Relaxed surfaces of PrSi (I41/amd)

Miller indices refer to the conventional cell with roughly a = 4.2 Å, c = 22.4 Å. A slab's termination, or an adsorbate's site, needn't be the most stable one. Unless it was free, the lattice is the bulk crystal's, which may come from another functional.

A (001) slab (4 Pr and 4 Si atoms), relaxed in r2SCAN:
8
Lattice="4.2173 0 0 0 4.2173 0 0 0 24.3287" pbc="T T F"
Pr 0 3.163 7.831
Si 2.109 1.054 8.6
Si 2.109 3.163 10.137
Pr 0 1.054 10.945
Pr 2.109 3.163 13.384
Si 0 1.054 14.192
Si 2.109 1.054 15.729
Pr 0 3.163 16.498

A (001) slab with H added as an adsorbate (1 H, 16 Pr and 16 Si atoms), relaxed in r2SCAN with the first 16 atoms held:
33
Lattice="8.4346 0 0 0 8.4346 0 0 0 24.3287" pbc="T T F"
Pr 0 3.163 6.581
Pr 4.217 3.163 6.581
Pr 0 7.38 6.581
Pr 4.217 7.38 6.581
Si 2.109 1.054 7.35
Si 6.326 1.054 7.35
Si 2.109 5.272 7.35
Si 6.326 5.272 7.35
Si 2.109 3.163 8.887
Si 6.326 3.163 8.887
Si 2.109 7.38 8.887
Si 6.326 7.38 8.887
Pr 0 1.054 9.695
Pr 4.217 1.054 9.695
Pr 0 5.272 9.695
Pr 4.217 5.272 9.695
Pr 6.353 3.15 12.111
Pr 6.353 7.393 12.111
Pr 2.058 3.236 12.161
Pr 2.058 7.307 12.161
Si 4.166 1.054 12.873
Si 4.336 5.272 12.852
Si 0.031 1.054 12.971
Si 8.357 5.272 13.126
Si 2.072 1.054 14.354
Si 6.054 1.054 14.418
Si 6.223 5.272 14.457
Si 1.749 5.272 14.746
Pr 4.063 3.202 15.194
Pr 4.063 7.341 15.194
Pr 8.269 2.963 15.422
Pr 8.268 7.581 15.422
H 8.302 1.054 16.811

A (001) slab with H added as an adsorbate (1 H, 16 Pr and 16 Si atoms), relaxed in r2SCAN with the first 16 atoms held:
33
Lattice="8.4346 0 0 0 8.4346 0 0 0 24.3287" pbc="T T F"
Pr 0 3.163 6.581
Pr 4.217 3.163 6.581
Pr 0 7.38 6.581
Pr 4.217 7.38 6.581
Si 2.109 1.054 7.35
Si 6.326 1.054 7.35
Si 2.109 5.272 7.35
Si 6.326 5.272 7.35
Si 2.109 3.163 8.887
Si 6.326 3.163 8.887
Si 2.109 7.38 8.887
Si 6.326 7.38 8.887
Pr 0 1.054 9.695
Pr 4.217 1.054 9.695
Pr 0 5.272 9.695
Pr 4.217 5.272 9.695
Pr 6.329 3.163 12.064
Pr 6.329 7.381 12.064
Pr 2.023 3.149 12.238
Pr 2.023 7.394 12.238
Si 4.268 1.054 12.817
Si 4.225 5.272 12.847
Si 8.356 5.272 12.977
Si 8.346 1.054 13.054
Si 6.159 1.054 14.354
Si 6.134 5.272 14.378
Si 1.741 1.054 14.729
Si 1.922 5.272 14.684
Pr 4.039 3.144 15.158
Pr 4.039 7.399 15.158
Pr 8.172 3.185 15.328
Pr 8.172 7.359 15.328
H 0.666 5.272 15.858

A (001) slab with H added as an adsorbate (1 H, 16 Pr and 16 Si atoms), relaxed in r2SCAN with the first 16 atoms held:
33
Lattice="8.4346 0 0 0 8.4346 0 0 0 24.3287" pbc="T T F"
Pr 0 3.163 6.581
Pr 4.217 3.163 6.581
Pr 0 7.38 6.581
Pr 4.217 7.38 6.581
Si 2.109 1.054 7.35
Si 6.326 1.054 7.35
Si 2.109 5.272 7.35
Si 6.326 5.272 7.35
Si 2.109 3.163 8.887
Si 6.326 3.163 8.887
Si 2.109 7.38 8.887
Si 6.326 7.38 8.887
Pr 0 1.054 9.695
Pr 4.217 1.054 9.695
Pr 0 5.272 9.695
Pr 4.217 5.272 9.695
Pr 2.12 3.163 12.124
Pr 6.315 3.163 12.124
Pr 2.103 7.38 12.116
Pr 6.332 7.38 12.116
Si 0 1.047 12.993
Si 4.217 1.05 12.972
Si 0 5.279 12.993
Si 4.217 5.276 12.972
Si 2.116 1.051 14.443
Si 6.318 1.051 14.443
Si 2.116 5.275 14.443
Si 6.318 5.275 14.443
Pr 4.217 3.163 15.29
Pr 0 7.38 15.287
Pr 4.217 7.38 15.259
Pr 0 3.163 15.426
H 0 3.163 17.612

A (001) slab (16 Pr and 16 Si atoms), relaxed in r2SCAN with the first 16 atoms held:
32
Lattice="8.4346 0 0 0 8.4346 0 0 0 24.3287" pbc="T T F"
Pr 0 3.163 6.581
Pr 4.217 3.163 6.581
Pr 0 7.38 6.581
Pr 4.217 7.38 6.581
Si 2.109 1.054 7.35
Si 6.326 1.054 7.35
Si 2.109 5.272 7.35
Si 6.326 5.272 7.35
Si 2.109 3.163 8.887
Si 6.326 3.163 8.887
Si 2.109 7.38 8.887
Si 6.326 7.38 8.887
Pr 0 1.054 9.695
Pr 4.217 1.054 9.695
Pr 0 5.272 9.695
Pr 4.217 5.272 9.695
Pr 2.102 3.163 12.135
Pr 6.323 3.163 12.13
Pr 2.102 7.381 12.135
Pr 6.323 7.38 12.13
Si 4.223 1.054 12.95
Si 8.432 1.054 12.956
Si 4.218 5.272 12.95
Si 8.433 5.272 12.958
Si 1.978 1.054 14.466
Si 6.195 1.054 14.458
Si 1.981 5.272 14.463
Si 6.194 5.272 14.459
Pr 4.108 3.161 15.253
Pr 8.32 3.164 15.252
Pr 4.108 7.382 15.253
Pr 8.32 7.379 15.252

A (001) slab with N added as an adsorbate (1 N, 16 Pr and 16 Si atoms), relaxed in r2SCAN with the first 16 atoms held:
33
Lattice="8.4346 0 0 0 8.4346 0 0 0 24.3287" pbc="T T F"
Pr 0 3.163 6.581
Pr 4.217 3.163 6.581
Pr 0 7.38 6.581
Pr 4.217 7.38 6.581
Si 2.109 1.054 7.35
Si 6.326 1.054 7.35
Si 2.109 5.272 7.35
Si 6.326 5.272 7.35
Si 2.109 3.163 8.887
Si 6.326 3.163 8.887
Si 2.109 7.38 8.887
Si 6.326 7.38 8.887
Pr 0 1.054 9.695
Pr 4.217 1.054 9.695
Pr 0 5.272 9.695
Pr 4.217 5.272 9.695
Pr 2.115 3.203 12.142
Pr 6.326 3.255 12.096
Pr 2.115 7.341 12.142
Pr 6.326 7.288 12.096
Si 0.047 1.054 12.889
Si 4.178 1.054 12.891
Si 0.035 5.272 13.145
Si 4.191 5.272 13.153
Si 6.339 1.054 14.077
Si 2.128 1.054 14.41
Si 2.112 5.272 14.56
Si 6.341 5.272 14.585
Pr 4.41 2.963 15.322
Pr 8.276 2.966 15.313
Pr 4.41 7.581 15.322
Pr 8.276 7.577 15.313
N 6.33 1.054 15.822

A (001) slab (16 Pr and 16 Si atoms), relaxed in r2SCAN with the first 16 atoms held:
32
Lattice="8.4346 0 0 0 8.4346 0 0 0 24.3287" pbc="T T F"
Pr 0 3.163 6.581
Pr 4.217 3.163 6.581
Pr 0 7.38 6.581
Pr 4.217 7.38 6.581
Si 2.109 1.054 7.35
Si 6.326 1.054 7.35
Si 2.109 5.272 7.35
Si 6.326 5.272 7.35
Si 2.109 3.163 8.887
Si 6.326 3.163 8.887
Si 2.109 7.38 8.887
Si 6.326 7.38 8.887
Pr 0 1.054 9.695
Pr 4.217 1.054 9.695
Pr 0 5.272 9.695
Pr 4.217 5.272 9.695
Pr 2.109 3.165 12.13
Pr 6.326 3.163 12.129
Pr 2.109 7.38 12.131
Pr 6.326 7.381 12.128
Si 4.219 1.055 12.956
Si 8.433 1.055 12.956
Si 4.22 5.272 12.958
Si 8.432 5.272 12.958
Si 2.109 1.054 14.459
Si 6.326 1.055 14.45
Si 2.109 5.271 14.455
Si 6.326 5.272 14.457
Pr 0 7.381 15.25
Pr 4.217 7.381 15.25
Pr 0.002 3.16 15.251
Pr 4.215 3.16 15.251
